Relaxed structures: P-4m2 InGaSb2(112) [zincblende (110)] on Fm-3m HfO2(110)

1 cell of InGaSb2(112) on 3 of HfO2(110), with [1-10] along [1-1-2]; the film is strained by −1.8% and −2.6% in the plane and +1.6% along its normal. The learned potential PET-MAD placed the film on the substrate, for up to three pairs of terminations. DFT then relaxed up to 6 Å on each side of the interface, with the rest of the substrate held and the rest of the film rigid, and the same atoms of each slab alone.

The strained slab of P-4m2 InGaSb2(112) [zincblende (110)] alone (10 Ga, 10 In and 20 Sb atoms), relaxed in r2SCAN+rVV10:
40
Lattice="3.5624 5.0379 0 -7.1247 5.0379 0 0 0 34.56" pbc="T T F"
Sb -3.877 5.18 6.641
Sb -0.663 2.594 6.836
In -5.097 7.516 7.517
Ga -1.462 4.963 7.613
In -4.765 4.171 9.145
Ga -1.203 1.599 9.261
Sb -0.284 6.579 9.303
Sb -3.978 9.162 9.448
Sb -0.318 2.79 11.492
Sb -4.038 5.348 11.625
In -1.272 5.392 11.631
Ga -4.807 7.869 11.627
Sb -3.894 9.097 13.784
In -1.244 1.631 13.871
Ga -4.824 4.128 13.87
Sb -0.447 6.662 13.957
Sb -3.923 5.339 16.061
Ga -1.291 5.408 16.147
In -4.836 7.949 16.148
Sb -0.476 2.904 16.234
Sb -0.389 6.619 18.337
Ga -1.32 1.65 18.424
In -4.864 4.191 18.425
Sb -4.067 9.222 18.511
Sb -0.418 2.861 20.614
In -1.331 5.471 20.702
Ga -4.911 7.968 20.701
Sb -4.096 5.464 20.788
Sb -4.009 9.179 22.891
In -1.36 1.713 22.979
Ga -4.94 4.21 22.977
Sb -0.562 6.743 23.065
Sb -3.998 5.445 25.122
Sb -0.545 3.01 25.302
Ga -1.368 5.515 25.313
In -4.876 8.087 25.361
Ga -1.682 1.348 26.972
In -5.191 3.842 27.028
Sb -0.619 6.393 27.726
Sb 2.891 4.175 27.906
